Relaxed crystal structures

W12FeAl (Cmmm), relaxed in r2SCAN:
{"group": "Cmmm", "cell": {"a": 30.984, "b": 4.426, "c": 3.174}, "sites": [["Fe", "2a", 0, 0, 0], ["Al", "2c", 0.5, 0, 0.5], ["W", "4h", 0.0678, 0, 0.5], ["W", "4g", 0.1411, 0, 0], ["W", "4h", 0.2136, 0, 0.5], ["W", "4g", 0.2863, 0, 0], ["W", "4h", 0.3592, 0, 0.5], ["W", "4g", 0.4304, 0, 0]]}

Fe6AlB6 (Cmmm), relaxed in r2SCAN:
{"group": "Cmmm", "cell": {"a": 2.913, "b": 26.169, "c": 2.884}, "sites": [["Al", "2a", 0, 0, 0], ["Fe", "4j", 0, 0.4385, 0.5], ["Fe", "4j", 0, 0.1471, 0.5], ["Fe", "4i", 0, 0.2926, 0], ["B", "4i", 0, 0.0854, 0], ["B", "4i", 0, 0.3771, 0], ["B", "4j", 0, 0.2307, 0.5]]}

Cr11Fe2Al (P4/mmm), relaxed in r2SCAN:
{"group": "P4/mmm", "cell": {"a": 2.93, "c": 20.866}, "sites": [["Al", "1a", 0, 0, 0], ["Fe", "2h", 0.5, 0.5, 0.0744], ["Cr", "2g", 0, 0, 0.1452], ["Cr", "2h", 0.5, 0.5, 0.2157], ["Cr", "2g", 0, 0, 0.2871], ["Cr", "2h", 0.5, 0.5, 0.358], ["Cr", "2g", 0, 0, 0.4291], ["Cr", "1d", 0.5, 0.5, 0.5]]}

Fe13Al (P4/mmm), relaxed in r2SCAN:
{"group": "P4/mmm", "cell": {"a": 2.925, "c": 19.419}, "sites": [["Al", "1a", 0, 0, 0], ["Fe", "2h", 0.5, 0.5, 0.0747], ["Fe", "2g", 0, 0, 0.1415], ["Fe", "2h", 0.5, 0.5, 0.2141], ["Fe", "2g", 0, 0, 0.2852], ["Fe", "2h", 0.5, 0.5, 0.3567], ["Fe", "2g", 0, 0, 0.4285], ["Fe", "1d", 0.5, 0.5, 0.5]]}

Fe7Be6Al (P4/mmm), relaxed in r2SCAN:
{"group": "P4/mmm", "cell": {"a": 2.497, "c": 22.507}, "sites": [["Al", "1a", 0, 0, 0], ["Fe", "2h", 0.5, 0.5, 0.0847], ["Be", "2g", 0, 0, 0.1545], ["Fe", "2h", 0.5, 0.5, 0.2231], ["Be", "2g", 0, 0, 0.2923], ["Fe", "2h", 0.5, 0.5, 0.3612], ["Be", "2g", 0, 0, 0.4305], ["Fe", "1d", 0.5, 0.5, 0.5]]}

Fe7Be6Al (P4/mmm), no spin, relaxed in r2SCAN:
{"group": "P4/mmm", "cell": {"a": 2.677, "c": 17.765}, "sites": [["Al", "1a", 0, 0, 0], ["Fe", "2h", 0.5, 0.5, 0.0877], ["Be", "2g", 0, 0, 0.1563], ["Fe", "2h", 0.5, 0.5, 0.2241], ["Be", "2g", 0, 0, 0.293], ["Fe", "2h", 0.5, 0.5, 0.3618], ["Be", "2g", 0, 0, 0.431], ["Fe", "1d", 0.5, 0.5, 0.5]]}

Fe7AlB6 (Pmma), relaxed in r2SCAN:
{"group": "Pmma", "cell": {"a": 2.906, "b": 2.881, "c": 29.259}, "sites": [["Al", "2e", 0.25, 0, 0.2237], ["Fe", "2e", 0.25, 0, 0.9619], ["Fe", "2f", 0.25, 0.5, 0.0921], ["Fe", "2f", 0.25, 0.5, 0.8314], ["Fe", "2f", 0.25, 0.5, 0.7215], ["Fe", "2f", 0.25, 0.5, 0.3566], ["Fe", "2e", 0.25, 0, 0.5915], ["Fe", "2f", 0.25, 0.5, 0.46], ["B", "2f", 0.25, 0.5, 0.0173], ["B", "2e", 0.25, 0, 0.8864], ["B", "2e", 0.25, 0, 0.1473], ["B", "2e", 0.25, 0, 0.3001], ["B", "2e", 0.25, 0, 0.6665], ["B", "2e", 0.25, 0, 0.517]]}

Fe7AlB6 (Amm2), relaxed in r2SCAN:
{"group": "Amm2", "cell": {"a": 2.876, "b": 2.891, "c": 30.92}, "sites": [["Al", "2a", 0, 0, 0], ["Fe", "2b", 0.5, 0, 0.555], ["B", "2a", 0, 0, 0.0746], ["B", "2a", 0, 0, 0.6067], ["Fe", "2b", 0.5, 0, 0.1287], ["Fe", "2a", 0, 0, 0.6775], ["Fe", "2b", 0.5, 0, 0.2266], ["B", "2a", 0, 0, 0.7481], ["B", "2a", 0, 0, 0.2807], ["Fe", "2b", 0.5, 0, 0.8012], ["Fe", "2a", 0, 0, 0.3514], ["B", "2b", 0.5, 0, 0.8732], ["B", "2b", 0.5, 0, 0.4079], ["Fe", "2a", 0, 0, 0.9212]]}

Fe7AlB6 (Amm2), relaxed in r2SCAN:
{"group": "Amm2", "cell": {"a": 2.906, "b": 2.878, "c": 29.297}, "sites": [["Al", "2a", 0, 0, 0], ["Fe", "2b", 0.5, 0, 0.5548], ["B", "2a", 0, 0, 0.0764], ["B", "2b", 0.5, 0, 0.1097], ["Fe", "2a", 0, 0, 0.6329], ["Fe", "2b", 0.5, 0, 0.1847], ["Fe", "2a", 0, 0, 0.7365], ["B", "2b", 0.5, 0, 0.2591], ["B", "2a", 0, 0, 0.2934], ["Fe", "2b", 0.5, 0, 0.8145], ["Fe", "2a", 0, 0, 0.3685], ["B", "2b", 0.5, 0, 0.89], ["B", "2a", 0, 0, 0.9236], ["Fe", "2b", 0.5, 0, 0.445]]}

Fe7AlB6 (P-1), relaxed in r2SCAN:
{"group": "P-1", "cell": {"a": 4.092, "b": 4.092, "c": 14.759, "alpha": 86.04, "beta": 86.06, "gamma": 90.33}, "sites": [["Al", "2i", 0.0788, 0.8289, 0.1847], ["Fe", "2i", 0.579, 0.3287, 0.1847], ["Fe", "2i", 0.106, 0.3556, 0.0777], ["Fe", "2i", 0.6056, 0.8552, 0.0777], ["Fe", "2i", 0.0519, 0.302, 0.2924], ["Fe", "2i", 0.5519, 0.802, 0.2925], ["Fe", "2i", 0.2636, 0.0137, 0.4464], ["Fe", "2i", 0.7633, 0.5131, 0.4464], ["B", "2i", 0.1175, 0.8665, 0.0322], ["B", "2i", 0.6161, 0.3668, 0.0345], ["B", "2i", 0.0407, 0.7908, 0.3371], ["B", "2i", 0.5413, 0.2914, 0.3346], ["B", "2i", 0.7734, 0.0247, 0.4035], ["B", "2i", 0.2749, 0.5236, 0.4036]]}
